Relaxed structures: Pnma LaBO3(101) on Pmc21 ScAlN2(010) [wurtzite (10-10)]

1 cell of LaBO3(101) on 3 of ScAlN2(010), with [010] along [001]; the film is strained by −1.1% and −3.4% in the plane and +2.3% along its normal. The learned potential PET-MAD placed the film on the substrate, for up to three pairs of terminations. DFT then relaxed up to 6 Å on each side of the interface, with the rest of the substrate held and the rest of the film rigid, and the same atoms of each slab alone.

The interface (24 Al, 16 B, 16 La, 48 N, 48 O and 24 Sc atoms), relaxed in r2SCAN+rVV10:
176
Lattice="0 4.9339 0 -9.9652 0 0 0 0 56" pbc="T T F"
Sc -6.649 4.903 7.14
Sc -3.328 4.903 7.14
Sc -0.006 4.903 7.14
N -6.65 2.862 7.165
N -3.328 2.862 7.165
N -0.006 2.862 7.165
Al -8.311 2.433 8.002
Al -4.989 2.433 8.002
Al -1.668 2.433 8.002
N -8.311 0.511 8.147
N -4.989 0.511 8.147
N -1.667 0.511 8.147
N -8.31 2.97 9.816
N -4.988 2.97 9.816
N -1.666 2.97 9.816
Al -8.309 4.844 9.936
Al -4.988 4.844 9.936
Al -1.666 4.844 9.936
N -6.648 0.309 10.841
N -3.326 0.309 10.841
N -0.005 0.309 10.841
Sc -6.647 2.473 10.888
Sc -3.325 2.473 10.888
Sc -0.004 2.473 10.888
Sc -6.644 0.003 12.958
Sc -3.322 0.003 12.958
Sc 0 0.003 12.958
N -6.644 2.775 13.005
N -3.322 2.775 13.005
N 0 2.775 13.005
Al -8.304 2.375 13.933
Al -4.983 2.375 13.933
Al -1.661 2.375 13.933
N -8.304 0.497 14.052
N -4.983 0.497 14.052
N -1.661 0.497 14.052
N -8.304 2.964 15.704
N -4.983 2.964 15.704
N -1.661 2.964 15.704
Al -8.304 4.842 15.823
Al -4.983 4.842 15.823
Al -1.661 4.842 15.823
N -6.644 0.308 16.75
N -3.322 0.308 16.75
N 0 0.308 16.75
Sc -6.644 2.47 16.798
Sc -3.322 2.47 16.798
Sc 0 2.47 16.798
Sc -6.644 0.003 18.873
Sc -3.322 0.003 18.873
Sc 0 0.003 18.873
N -6.644 2.775 18.921
N -3.322 2.775 18.921
N 0 2.775 18.921
Al -8.304 2.375 19.848
Al -4.983 2.375 19.848
Al -1.661 2.375 19.848
N -8.304 0.497 19.967
N -4.983 0.497 19.967
N -1.661 0.497 19.967
N -8.304 2.964 21.619
N -4.983 2.964 21.619
N -1.661 2.964 21.619
Al -8.304 4.842 21.738
Al -4.983 4.842 21.738
Al -1.661 4.842 21.738
N -6.644 0.308 22.665
N -3.322 0.308 22.665
N 0 0.308 22.665
Sc -6.644 2.47 22.713
Sc -3.322 2.47 22.713
Sc 0 2.47 22.713
Sc -6.609 0.001 24.767
Sc -0.044 0.004 24.783
N -6.628 2.772 24.825
N -3.252 2.772 24.823
N -0.036 2.783 24.838
Sc -3.268 4.933 24.802
Al -8.338 2.378 25.709
Al -4.92 2.362 25.674
N -8.308 0.502 25.761
N -4.934 0.489 25.853
Al -1.644 2.373 25.868
N -1.658 0.485 25.982
N -4.87 2.955 27.412
N -8.37 2.968 27.486
Al -8.354 4.858 27.511
N -1.651 2.946 27.695
Al -4.923 4.836 27.651
Al -1.609 4.867 27.805
Sc -6.612 2.432 28.34
N -6.656 0.295 28.423
N -9.843 0.399 28.562
Sc -3.41 2.446 28.683
N -3.336 0.298 28.762
Sc -9.935 2.477 28.793
O -5.055 2.916 30.174
O -7.351 2.441 30.371
La -7.829 4.824 30.58
B -6.034 2.168 30.761
O -0.162 3.325 30.854
O -9.75 0.661 31.548
B -0.545 4.446 31.534
La -3.799 4.657 31.48
O -5.864 1.112 31.584
O -3.098 2.082 32.048
O -1.609 4.439 32.414
B -4.037 2.103 33.059
O -7.368 4.34 33.086
La -0.875 1.953 33.17
O -4.712 3.249 33.371
O -4.354 0.948 33.712
B -8.488 4.362 33.872
La -6.826 1.878 33.997
O -9.062 3.18 34.255
O -8.951 0.594 34.418
O -1.892 0.775 35.227
O -1.982 3.118 35.172
B -2.48 1.932 35.639
La -4.08 4.405 35.564
O -6.378 3.211 36.024
O -6.315 0.623 36.072
O -3.621 1.921 36.381
B -6.915 4.39 36.445
La -0.228 4.392 36.37
O -9.631 1.929 37.051
O -7.946 4.383 37.35
La -7.384 1.914 38.035
B -0.698 1.916 37.956
O -3.994 4.393 38.019
O -1.293 0.745 38.327
O -1.239 3.092 38.379
La -3.516 1.917 38.844
B -5.131 4.383 38.778
O -5.69 3.212 39.197
O -5.648 0.619 39.253
O -8.623 0.755 40.006
O -8.576 3.095 40.055
La -0.789 4.39 40.41
B -9.138 1.927 40.476
O -3.006 0.623 40.926
O -3.069 3.211 40.878
O -0.312 1.921 41.234
La -6.884 4.392 41.223
B -3.607 4.39 41.299
O -6.323 1.929 41.905
O -4.638 4.383 42.204
B -7.354 1.916 42.81
La -4.076 1.914 42.888
O -0.685 4.393 42.872
O -7.95 0.745 43.181
O -7.896 3.092 43.232
B -1.822 4.383 43.632
La -0.231 1.922 43.686
O -2.348 0.619 44.102
O -2.354 3.205 44.065
O -5.283 0.752 44.848
O -5.244 3.098 44.907
La -7.419 4.4 45.228
B -5.8 1.925 45.299
O -9.681 0.639 45.766
O -9.696 3.228 45.755
O -6.992 1.929 46.003
La -3.589 4.402 46.218
B -0.283 4.402 46.177
O -2.909 1.933 46.956
O -1.282 4.404 47.115
B -4.086 1.941 47.693
La -0.622 1.938 47.671
O -7.306 4.395 47.681
O -4.76 0.774 47.888
O -4.675 3.113 48.032
La -6.841 1.947 48.327
B -8.462 4.406 48.474
O -8.944 0.682 48.842
O -8.966 3.208 48.847

The strained slab of Pnma LaBO3(101) alone (16 B, 16 La and 48 O atoms), relaxed in r2SCAN+rVV10:
80
Lattice="0 4.9339 0 -9.9652 0 0 0 0 32" pbc="T T F"
O -5.342 0.682 6.785
O -5.324 3.09 6.782
B -5.829 1.891 7.148
La -7.447 4.35 7.286
O -9.602 3.186 7.593
O -9.536 0.589 7.708
O -6.994 1.901 7.924
B -0.233 4.356 7.926
La -3.705 4.358 7.967
O -3.048 1.891 8.518
O -1.412 4.36 8.658
La -0.731 1.894 9.4
B -4.048 1.893 9.458
O -7.289 4.365 9.626
O -4.611 0.72 9.871
O -4.6 3.068 9.877
B -8.482 4.366 10.327
La -6.871 1.895 10.395
O -9.036 3.19 10.714
O -9.007 0.605 10.77
O -1.978 0.731 11.523
O -1.967 3.084 11.545
B -2.5 1.907 11.976
La -4.095 4.369 11.952
O -6.335 0.61 12.445
O -6.398 3.198 12.397
La -0.248 4.379 12.742
O -3.641 1.908 12.754
B -6.935 4.377 12.818
O -9.652 1.916 13.424
O -7.966 4.37 13.723
B -0.718 1.903 14.329
La -7.404 1.901 14.408
O -4.014 4.38 14.392
O -1.313 0.732 14.7
O -1.26 3.079 14.752
La -3.536 1.904 15.217
B -5.151 4.37 15.151
O -5.668 0.606 15.626
O -5.71 3.199 15.57
O -8.643 0.742 16.379
O -8.596 3.082 16.428
B -9.158 1.913 16.849
La -0.809 4.377 16.783
O -3.026 0.61 17.299
O -3.089 3.198 17.251
O -0.332 1.908 17.607
La -6.904 4.379 17.596
B -3.627 4.377 17.672
O -6.343 1.916 18.278
O -4.658 4.37 18.577
B -7.374 1.903 19.183
O -0.705 4.38 19.245
La -4.096 1.901 19.261
O -7.97 0.732 19.554
O -7.916 3.079 19.605
B -1.843 4.37 20.005
La -0.251 1.909 20.058
O -2.374 3.192 20.438
O -2.368 0.606 20.475
O -5.303 0.739 21.221
O -5.264 3.085 21.28
La -7.439 4.387 21.601
B -5.82 1.912 21.672
O -9.701 0.626 22.139
O -9.716 3.215 22.128
O -7.012 1.916 22.376
B -0.304 4.389 22.549
La -3.609 4.389 22.59
O -2.929 1.92 23.329
O -1.302 4.391 23.488
La -0.642 1.925 24.044
B -4.106 1.928 24.066
O -7.326 4.382 24.054
O -4.78 0.761 24.261
O -4.696 3.1 24.405
La -6.861 1.934 24.7
B -8.482 4.393 24.846
O -8.964 0.669 25.215
O -8.986 3.195 25.22
